Relaxed crystal structures

Ge3O3N2 (Cmc21), relaxed in r2SCAN:
{"group": "Cmc2_1", "cell": {"a": 15.174, "b": 5.698, "c": 5.108}, "sites": [["Ge", "8b", 0.203, 0.1673, 0.29], ["N", "8b", 0.2212, 0.1216, 0.6399], ["O", "8b", 0.0973, 0.2861, 0.2247], ["Ge", "4a", 0, 0.1501, 0.3265], ["O", "4a", 0, 0.1251, 0.668]]}

AlGeO2N (Cc), relaxed in r2SCAN:
{"group": "Cc", "cell": {"a": 8.379, "b": 4.97, "c": 5.123, "beta": 119.6}, "sites": [["Ge", "4a", 0, 0.7173, 0], ["Al", "4a", 0.2786, 0.7487, 0.8517], ["N", "4a", 0.026, 0.3797, 0.1624], ["O", "4a", 0.2148, 0.9089, 0.1433], ["O", "4a", 0.8634, 0.9202, 0.1129]]}
